Relaxed surfaces of Ta15GeSnC14 (P21/m)

Miller indices refer to the conventional cell with roughly a = 5.5 Å, b = 3.2 Å, c = 43.0 Å, beta = 92.4°. A slab's termination, or an adsorbate's site, needn't be the most stable one. Unless it was free, the lattice is the bulk crystal's, which may come from another functional.

A (001) slab (28 C, 2 Ge, 2 Sn and 30 Ta atoms), relaxed in r2SCAN:
62
Lattice="3.1553 0 0 0 5.4502 0 0 0 55.8316" pbc="T T F"
Sn 0.789 4.71 7.21
Ge 2.366 2.194 7.75
Ta 2.366 0.452 9.925
Ta 0.789 3.175 9.948
C 2.366 2.251 11.143
C 0.789 5.005 11.118
Ta 0.789 1.347 12.417
Ta 2.366 4.087 12.406
C 2.366 0.448 13.719
C 0.789 3.175 13.721
Ta 2.366 2.266 15.052
Ta 0.789 4.992 15.051
C 0.789 1.36 16.307
C 2.366 4.081 16.308
Ta 2.366 0.451 17.578
Ta 0.789 3.176 17.583
C 2.366 2.268 18.892
C 0.789 4.993 18.892
Ta 0.789 1.361 20.187
Ta 2.366 4.087 20.191
C 2.366 0.452 21.468
C 0.789 3.177 21.467
Ta 2.366 2.267 22.751
Ta 0.789 4.992 22.754
C 0.789 1.361 24.047
C 2.366 4.086 24.046
Ta 2.366 0.455 25.34
Ta 0.789 3.181 25.338
C 2.366 2.27 26.627
C 0.789 4.995 26.628
Ta 0.789 1.362 27.917
Ta 2.366 4.088 27.914
C 2.366 0.455 29.204
C 0.789 3.18 29.204
Ta 2.366 2.269 30.494
Ta 0.789 4.996 30.492
C 0.789 1.364 31.785
C 2.366 4.089 31.785
Ta 2.366 0.458 33.077
Ta 0.789 3.183 33.08
C 2.366 2.273 34.364
C 0.789 4.998 34.364
Ta 0.789 1.364 35.641
Ta 2.366 4.089 35.645
C 2.366 0.457 36.939
C 0.789 3.182 36.94
Ta 2.366 2.274 38.249
Ta 0.789 4.999 38.253
C 0.789 1.369 39.524
C 2.366 4.09 39.525
Ta 2.366 0.458 40.781
Ta 0.789 3.184 40.78
C 2.366 2.275 42.11
C 0.789 5.002 42.112
Ta 0.789 1.364 43.425
Ta 2.366 4.103 43.415
C 2.366 0.445 44.713
C 0.789 3.2 44.689
Ta 2.366 2.275 45.884
Ta 0.789 4.999 45.907
Ge 0.789 3.256 48.082
Sn 2.366 0.74 48.622

A (103) slab (84 C, 6 Ge, 6 Sn and 90 Ta atoms), relaxed in r2SCAN with the first 80 atoms held:
186
Lattice="3.1553 0 0 0 46.752 0 0 0 30.4213" pbc="T T F"
Sn 2.366 21.866 11.842
Ta 0.789 5.63 12.155
Ta 0.789 32.924 12.177
C 0.789 42.669 12.159
C 2.366 7.179 12.508
Ta 2.366 16.851 12.529
Ta 2.366 24.833 12.505
C 2.366 34.479 12.528
Ta 2.366 44.204 12.518
Ta 0.789 8.731 12.862
C 0.789 26.285 12.91
Ta 0.789 36.027 12.883
C 0.789 45.74 12.879
Ta 2.366 0.519 13.239
C 2.366 10.248 13.228
C 2.366 37.548 13.248
Ta 2.366 27.812 13.271
Ge 2.366 19.524 13.451
C 0.789 2.058 13.597
Ta 0.789 11.758 13.598
C 0.789 29.347 13.622
Ta 0.789 39.075 13.61
C 2.366 13.329 13.942
Ta 2.366 3.601 13.955
Ta 2.366 30.918 13.966
C 2.366 40.618 13.968
Ge 0.789 23.153 14.113
C 0.789 5.128 14.317
Ta 0.789 14.864 14.293
C 0.789 32.429 14.337
Ta 0.789 42.158 14.325
Ta 2.366 6.65 14.682
C 2.366 16.391 14.655
Ta 2.366 33.945 14.703
C 2.366 43.688 14.686
C 0.789 8.198 15.037
Ta 0.789 25.825 15.036
Ta 0.789 45.224 15.047
Ta 0.789 17.843 15.06
C 0.789 35.497 15.056
C 2.366 0.007 15.405
Ta 2.366 9.752 15.388
C 2.366 27.285 15.421
Ta 2.366 37.047 15.41
Sn 0.789 20.811 15.722
Ta 0.789 1.537 15.766
C 0.789 11.268 15.756
Ta 0.789 28.814 15.798
C 0.789 38.567 15.775
C 2.366 3.077 16.126
Ta 2.366 12.773 16.129
C 2.366 30.365 16.148
Ta 2.366 40.093 16.138
Ta 0.789 4.621 16.481
C 0.789 14.349 16.471
Ta 0.789 31.942 16.49
C 0.789 41.637 16.494
C 2.366 6.147 16.844
Ta 2.366 15.9 16.822
Sn 2.366 23.904 16.897
C 2.366 33.446 16.864
Ta 2.366 43.177 16.853
Ta 0.789 7.667 17.209
C 0.789 17.429 17.199
Ta 0.789 34.962 17.232
C 0.789 44.707 17.214
C 2.366 9.217 17.563
Ta 2.366 18.889 17.583
Ta 2.366 26.871 17.56
C 2.366 36.517 17.583
Ta 2.366 46.242 17.573
C 0.789 1.026 17.933
Ta 0.789 10.769 17.916
Ta 0.789 38.065 17.938
C 0.789 28.323 17.965
Ta 2.366 2.557 18.294
C 2.366 12.286 18.283
C 2.366 39.586 18.303
Ge 2.366 21.561 18.506
Ta 0.789 13.796 18.653
Ta 2.366 22.861 7.91
C 0.789 24.282 7.872
C 0.789 43.94 7.934
Ta 0.789 34.11 8.046
C 2.366 35.498 8.124
C 2.366 8.439 8.283
Ge 2.366 17.392 8.295
Ta 2.366 45.24 8.311
Ta 2.366 25.8 8.4
C 0.789 0.106 8.545
C 0.789 27.336 8.546
Ta 0.789 9.737 8.653
Ta 0.789 37.04 8.717
C 2.366 11.341 8.901
C 2.366 38.568 8.852
Ta 2.366 1.543 9.046
Ge 0.789 21.029 9.005
Ta 2.366 28.833 9.068
C 0.789 3.097 9.202
C 0.789 30.381 9.181
Ta 0.789 12.748 9.407
Ta 0.789 40.024 9.404
C 2.366 14.313 9.558
C 2.366 41.579 9.588
Ta 2.366 4.562 9.746
Ta 2.366 31.825 9.688
Ta 0.789 43.096 9.775
C 0.789 6.097 9.923
Ta 0.789 15.679 9.968
C 0.789 33.452 9.983
Ta 2.366 7.61 10.14
Ta 0.789 23.776 10.137
Sn 0.789 18.632 10.331
C 2.366 44.709 10.317
C 2.366 25.3 10.407
Ta 2.366 34.983 10.435
C 0.789 9.216 10.666
C 0.789 36.541 10.719
Ta 0.789 26.808 10.803
Ta 0.789 46.255 10.794
C 2.366 1.05 11.05
C 2.366 28.345 11.093
Ta 2.366 38.04 11.143
Ta 2.366 10.725 11.152
C 0.789 12.296 11.418
C 0.789 39.602 11.425
Ta 0.789 2.563 11.491
Ta 0.789 29.905 11.48
C 2.366 4.106 11.765
Ta 2.366 13.871 11.832
C 2.366 31.418 11.791
Ta 2.366 41.16 11.858
C 0.789 15.412 12.126
Ta 2.366 29.844 18.264
Ta 0.789 41.091 18.601
C 0.789 4.092 18.678
C 0.789 31.4 18.677
Ta 2.366 5.631 18.964
C 2.366 15.346 19.018
Ta 2.366 32.979 18.965
C 2.366 42.657 19.035
Ta 0.789 16.875 19.292
Ta 0.789 44.223 19.319
C 0.789 7.17 19.385
Ge 0.789 25.309 19.44
C 0.789 34.46 19.415
Ta 2.366 8.726 19.668
C 2.366 18.398 19.668
Ta 2.366 35.992 19.67
C 2.366 45.72 19.742
Ta 0.789 0.522 20.025
Ta 0.789 19.917 19.956
C 0.789 10.222 20.09
Ta 0.789 28.011 20.106
C 0.789 37.546 20.146
Ta 2.366 11.774 20.374
C 2.366 2.063 20.482
C 2.366 29.381 20.543
Ta 0.789 30.952 20.692
Ta 2.366 39.16 20.696
Ta 0.789 3.702 20.79
C 0.789 13.316 20.82
C 0.789 40.679 20.873
Sn 0.789 23.061 21.037
Ta 2.366 42.235 21.056
Ta 2.366 14.949 21.155
C 2.366 32.402 21.239
C 2.366 5.138 21.269
Ta 0.789 6.718 21.402
Ta 0.789 33.951 21.412
C 0.789 16.392 21.591
C 0.789 43.691 21.61
Ta 2.366 17.953 21.695
Ta 2.366 45.216 21.746
C 2.366 35.399 21.922
C 2.366 8.184 21.962
Sn 2.366 26.18 21.953
Ta 0.789 9.706 22.095
Ta 2.366 20.874 22.146
C 0.789 19.473 22.227
Ta 0.789 37.007 22.152
C 0.789 0.01 22.334
Ta 2.366 1.402 22.413
C 2.366 38.316 22.527
C 2.366 11.256 22.68
Ta 0.789 12.653 22.755

A (103) slab (84 C, 6 Ge, 6 Sn and 90 Ta atoms), relaxed in r2SCAN with the first 79 atoms held:
186
Lattice="3.1553 0 0 0 46.752 0 0 0 30.0883" pbc="T T F"
Sn 2.366 25.941 11.842
C 2.366 35.484 11.809
Ta 2.366 45.215 11.798
C 0.789 19.467 12.144
Ta 0.789 9.705 12.155
Ta 0.789 37 12.177
C 0.789 46.745 12.159
Ta 2.366 1.528 12.518
C 2.366 11.255 12.508
Ta 2.366 20.927 12.529
Ta 2.366 28.909 12.505
C 2.366 38.554 12.528
C 0.789 3.064 12.879
Ta 0.789 12.807 12.862
C 0.789 30.361 12.91
Ta 0.789 40.102 12.883
Ta 2.366 4.594 13.239
C 2.366 14.323 13.228
C 2.366 41.624 13.248
Ta 2.366 31.888 13.271
Ge 2.366 23.599 13.451
C 0.789 6.134 13.597
Ta 0.789 15.834 13.598
C 0.789 33.423 13.622
Ta 0.789 43.151 13.61
C 2.366 17.405 13.942
Ta 2.366 7.677 13.955
Ta 2.366 34.994 13.966
C 2.366 44.694 13.968
Ge 0.789 27.229 14.113
C 0.789 9.204 14.317
Ta 0.789 18.94 14.293
C 0.789 36.504 14.337
Ta 0.789 46.233 14.325
C 2.366 1.012 14.686
Ta 2.366 10.725 14.682
C 2.366 20.467 14.655
Ta 2.366 38.021 14.703
Ta 0.789 2.548 15.047
C 0.789 12.273 15.037
Ta 0.789 29.901 15.036
Ta 0.789 21.919 15.06
C 0.789 39.573 15.056
C 2.366 4.083 15.405
Ta 2.366 13.828 15.388
C 2.366 31.36 15.421
Ta 2.366 41.122 15.41
Sn 0.789 24.886 15.722
Ta 0.789 5.613 15.766
C 0.789 15.344 15.756
Ta 0.789 32.89 15.798
C 0.789 42.643 15.775
C 2.366 7.153 16.126
Ta 2.366 16.848 16.129
C 2.366 34.441 16.148
Ta 2.366 44.168 16.138
Ta 0.789 8.697 16.481
C 0.789 18.425 16.471
Ta 0.789 36.017 16.49
C 0.789 45.713 16.494
C 2.366 10.223 16.844
Ta 2.366 19.976 16.822
Ta 2.366 0.5 16.853
Sn 2.366 27.979 16.897
C 2.366 37.522 16.864
C 0.789 2.031 17.214
Ta 0.789 11.743 17.209
C 0.789 21.505 17.199
Ta 0.789 39.038 17.232
Ta 2.366 3.566 17.573
C 2.366 13.293 17.563
Ta 2.366 22.964 17.583
Ta 2.366 30.947 17.56
C 2.366 40.592 17.583
C 0.789 5.101 17.933
Ta 0.789 14.844 17.916
Ta 0.789 42.14 17.938
C 2.366 16.361 18.283
Ge 2.366 25.637 18.506
C 2.366 36.77 7.586
Ta 2.366 46.393 7.676
C 0.789 1.03 7.762
Ta 2.366 26.915 7.909
C 0.789 28.333 7.871
Ta 0.789 10.85 8.028
Ta 0.789 38.069 7.955
C 2.366 12.244 8.101
C 2.366 39.68 8.199
Ta 2.366 2.578 8.348
Ge 2.366 21.421 8.306
Ta 2.366 29.854 8.401
C 0.789 4.1 8.483
C 0.789 31.393 8.541
Ta 0.789 13.787 8.694
Ta 0.789 41.11 8.707
C 2.366 15.31 8.834
C 2.366 42.682 8.835
Ta 2.366 5.565 9.04
Ge 0.789 25.078 9.002
Ta 2.366 32.869 9.065
C 0.789 7.142 9.169
C 0.789 34.404 9.232
Ta 0.789 44.108 9.314
Ta 0.789 16.756 9.39
Ta 2.366 35.934 9.435
C 2.366 18.321 9.547
C 2.366 45.733 9.614
Ta 2.366 8.573 9.651
C 0.789 10.207 9.965
Ta 0.789 19.699 9.967
C 0.789 37.535 9.966
Ta 0.789 0.505 10.066
Ta 0.789 27.833 10.136
C 2.366 2.061 10.347
Sn 0.789 22.677 10.337
Ta 2.366 11.744 10.416
C 2.366 29.363 10.404
Ta 2.366 39.066 10.441
C 0.789 13.291 10.694
C 0.789 40.615 10.707
Ta 0.789 3.56 10.774
Ta 0.789 30.874 10.803
C 2.366 5.111 11.061
Ta 2.366 14.766 11.126
C 2.366 32.419 11.093
Ta 2.366 42.141 11.143
C 0.789 16.348 11.417
C 0.789 43.685 11.412
Ta 0.789 6.653 11.476
Ta 0.789 34.003 11.5
C 2.366 8.184 11.766
Ta 2.366 17.929 11.825
C 0.789 32.403 17.956
Ta 2.366 6.602 18.22
Ta 2.366 33.924 18.271
C 2.366 43.655 18.331
Ta 0.789 17.839 18.585
Ta 0.789 45.187 18.594
C 0.789 8.162 18.665
C 0.789 35.481 18.678
Ta 2.366 9.733 18.949
C 2.366 19.428 19
Ta 2.366 37.057 18.967
C 2.366 46.72 19.036
Ta 0.789 1.518 19.295
Ta 0.789 20.974 19.283
C 0.789 11.223 19.388
Ge 0.789 29.388 19.448
C 0.789 38.535 19.399
Ta 2.366 12.758 19.654
C 2.366 22.467 19.676
Ta 2.366 40.083 19.679
C 2.366 3.046 19.775
Ta 0.789 23.98 19.968
C 0.789 14.304 20.123
Ta 0.789 32.097 20.109
C 0.789 41.611 20.125
Ta 0.789 4.652 20.307
Ta 2.366 43.233 20.425
C 2.366 6.168 20.502
C 2.366 33.474 20.546
Ta 0.789 7.701 20.67
Ta 2.366 15.913 20.655
Ta 0.789 35.054 20.702
C 0.789 17.443 20.86
C 0.789 44.653 20.912
Ta 2.366 18.979 21.025
Sn 0.789 27.124 21.046
Ta 2.366 46.225 21.033
C 2.366 9.162 21.22
C 2.366 36.504 21.254
Ta 0.789 10.722 21.391
Ta 0.789 38.027 21.398
C 0.789 0.902 21.538
C 0.789 20.456 21.552
Ta 2.366 22.004 21.699
Ta 2.366 2.512 21.783
C 2.366 12.161 21.898
Sn 2.366 30.266 21.955
C 2.366 39.569 21.988
Ta 0.789 13.776 22.133
Ta 0.789 40.961 22.066
C 0.789 3.813 22.153
C 0.789 23.534 22.236
Ta 2.366 24.937 22.163
C 2.366 15.078 22.5
